Relaxed structures: P4/mmm NbIr(101) on P63/mmc Ho(0001)

6 cells of NbIr(101) on 7 of Ho(0001), with [1-3-1] along [5-4-10]; the film is strained by −0.9% and −3.8% in the plane and +2.0% along its normal. The learned potential PET-MAD placed the film on the substrate, for up to three pairs of terminations. DFT then relaxed up to 6 Å on each side of the interface, with the rest of the substrate held and the rest of the film rigid, and the same atoms of each slab alone.

The interface (35 Ho, 36 Ir and 36 Nb atoms), relaxed in r2SCAN+rVV10:
107
Lattice="-1.7974 9.3393 0 -7.1894 -6.2262 0 0 0 40.32" pbc="T T F"
Ho -7.189 -2.088 7.207
Ho -3.594 -2.088 7.207
Ho -5.392 1.025 7.207
Ho -1.797 1.025 7.207
Ho -7.189 4.138 7.207
Ho -3.594 4.138 7.207
Ho -1.797 7.251 7.207
Ho -7.189 -4.154 9.964
Ho -5.391 -1.041 9.964
Ho -1.797 -1.041 9.964
Ho -7.189 2.073 9.964
Ho -3.594 2.073 9.964
Ho -5.391 5.186 9.964
Ho -1.797 5.186 9.964
Ho -7.189 -2.075 12.837
Ho -3.595 -2.075 12.837
Ho -5.392 1.038 12.837
Ho -1.797 1.038 12.837
Ho -7.189 4.151 12.837
Ho -3.595 4.151 12.837
Ho -1.797 7.264 12.837
Ho -7.172 2.101 15.521
Ho -5.359 5.192 15.506
Ho -7.2 -4.131 15.623
Ho -5.426 -1.08 15.611
Ho -1.786 -1.017 15.564
Ho -3.557 2.052 15.589
Ho -1.779 5.193 15.636
Ho -7.043 4.189 18.343
Ho -5.43 1.047 18.38
Ho -3.692 4.096 18.385
Ho -1.686 7.262 18.41
Ho -3.478 -2.119 18.466
Ho -7.253 -2.046 18.695
Ho -1.734 0.837 18.678
Ir -6.917 0.359 20.544
Ir -5.872 2.959 20.536
Ir -4.91 5.543 20.571
Ir -2.209 -1.124 20.862
Nb -8.497 2.506 21.139
Nb -5.707 -4.178 21.237
Nb -5.009 -1.531 21.197
Nb -4.108 0.903 21.239
Ir -1.251 1.513 21.184
Nb -2.378 6.042 21.201
Ir -7.704 -2.159 21.313
Nb -3.257 3.385 21.272
Nb -3.08 -2.309 23.345
Nb -6.669 1.858 23.35
Ir -6.704 -5.434 23.449
Nb -2.229 0.227 23.372
Nb -5.764 4.405 23.448
Ir -2.231 7.544 23.419
Ir -5.833 -2.814 23.475
Nb -7.552 -0.68 23.487
Ir -4.941 -0.229 23.525
Ir -4.038 2.361 23.54
Ir -3.146 4.958 23.493
Nb -1.296 2.802 23.563
Nb -5.605 -4.356 25.782
Ir -7.403 -2.279 25.782
Nb -4.706 -1.762 25.782
Ir -2.011 -1.241 25.782
Ir -6.504 0.315 25.782
Nb -3.808 0.833 25.782
Ir -1.112 1.353 25.782
Nb -8.301 2.389 25.782
Ir -5.606 2.91 25.782
Nb -2.909 3.427 25.782
Ir -4.707 5.504 25.782
Nb -2.01 6.021 25.782
Nb -7.194 -3.805 28.122
Ir -4.499 -3.285 28.122
Nb -6.295 -1.211 28.122
Ir -3.6 -0.691 28.122
Nb -0.903 -0.173 28.122
Ir -8.093 0.866 28.122
Nb -5.397 1.383 28.122
Ir -2.701 1.903 28.122
Ir -7.195 3.46 28.122
Nb -4.498 3.977 28.122
Ir -1.803 4.498 28.122
Nb -3.599 6.572 28.122
Nb -3.417 -2.205 30.412
Nb -7.91 -0.648 30.412
Nb -2.518 0.39 30.412
Nb -7.011 1.946 30.412
Nb -1.619 2.984 30.412
Nb -6.113 4.54 30.412
Ir -6.98 -5.329 30.594
Ir -6.081 -2.735 30.594
Ir -5.183 -0.14 30.594
Ir -4.284 2.454 30.594
Ir -3.385 5.048 30.594
Ir -2.486 7.642 30.594
Ir -3.065 -0.877 32.703
Ir -7.559 0.679 32.703
Ir -2.167 1.717 32.703
Ir -6.66 3.274 32.703
Ir -1.268 4.311 32.703
Ir -5.761 5.868 32.703
Nb -6.653 -3.989 32.877
Nb -5.755 -1.394 32.877
Nb -4.856 1.2 32.877
Nb -3.957 3.794 32.877
Nb -3.059 6.388 32.877
Nb -2.16 8.982 32.877

The strained slab of P4/mmm NbIr(101) alone (36 Ir and 36 Nb atoms), relaxed in r2SCAN+rVV10:
72
Lattice="-1.7974 9.3393 0 -7.1894 -6.2262 0 0 0 25.6" pbc="T T F"
Nb -6.075 -4.233 6.815
Nb -5.176 -1.639 6.815
Nb -4.278 0.956 6.815
Nb -8.771 2.512 6.815
Nb -3.379 3.55 6.815
Nb -2.481 6.144 6.815
Ir -7.858 -2.163 7.058
Ir -2.466 -1.125 7.058
Ir -6.96 0.432 7.058
Ir -1.568 1.469 7.058
Ir -6.061 3.026 7.058
Ir -5.162 5.62 7.058
Ir -6.675 -5.478 9.117
Ir -5.776 -2.884 9.117
Ir -4.877 -0.289 9.117
Ir -3.979 2.305 9.117
Ir -3.08 4.899 9.117
Ir -2.181 7.493 9.117
Nb -3.071 -2.369 9.347
Nb -7.564 -0.812 9.347
Nb -2.172 0.226 9.347
Nb -6.666 1.782 9.347
Nb -1.274 2.82 9.347
Nb -5.767 4.376 9.347
Nb -5.527 -4.423 11.593
Ir -7.325 -2.346 11.593
Nb -4.629 -1.829 11.593
Ir -1.933 -1.308 11.593
Ir -6.427 0.248 11.593
Nb -3.73 0.766 11.593
Ir -1.035 1.286 11.593
Nb -8.223 2.322 11.593
Ir -5.528 2.842 11.593
Nb -2.831 3.36 11.593
Ir -4.63 5.436 11.593
Nb -1.933 5.954 11.593
Nb -7.117 -3.873 13.933
Ir -4.421 -3.352 13.933
Nb -6.218 -1.278 13.933
Ir -3.522 -0.758 13.933
Nb -0.826 -0.241 13.933
Ir -8.016 0.799 13.933
Nb -5.319 1.316 13.933
Ir -2.624 1.836 13.933
Ir -7.117 3.393 13.933
Nb -4.42 3.91 13.933
Ir -1.725 4.43 13.933
Nb -3.522 6.504 13.933
Nb -3.339 -2.272 16.222
Nb -7.832 -0.715 16.222
Nb -2.44 0.322 16.222
Nb -6.934 1.879 16.222
Nb -1.542 2.917 16.222
Nb -6.035 4.473 16.222
Ir -6.902 -5.396 16.404
Ir -6.004 -2.802 16.404
Ir -5.105 -0.208 16.404
Ir -4.206 2.387 16.404
Ir -3.308 4.981 16.404
Ir -2.409 7.575 16.404
Ir -2.988 -0.944 18.513
Ir -7.481 0.612 18.513
Ir -2.089 1.65 18.513
Ir -6.582 3.206 18.513
Ir -1.19 4.244 18.513
Ir -5.684 5.801 18.513
Nb -6.576 -4.056 18.687
Nb -5.677 -1.462 18.687
Nb -4.779 1.133 18.687
Nb -3.88 3.727 18.687
Nb -2.981 6.321 18.687
Nb -2.083 8.915 18.687
